Relaxed crystal structures

Ni3FeO4 (C2/m), relaxed in r2SCAN+U:
{"group": "C2/m", "cell": {"a": 5.942, "b": 8.502, "c": 2.985, "beta": 91.17}, "sites": [["Ni", "2a", 0, 0, 0], ["Ni", "4f", 0.25, 0.25, 0.5], ["Fe", "2b", 0, 0.5, 0], ["O", "4g", 0, 0.2439, 0], ["O", "4i", 0.2471, 0, 0.5177]]}
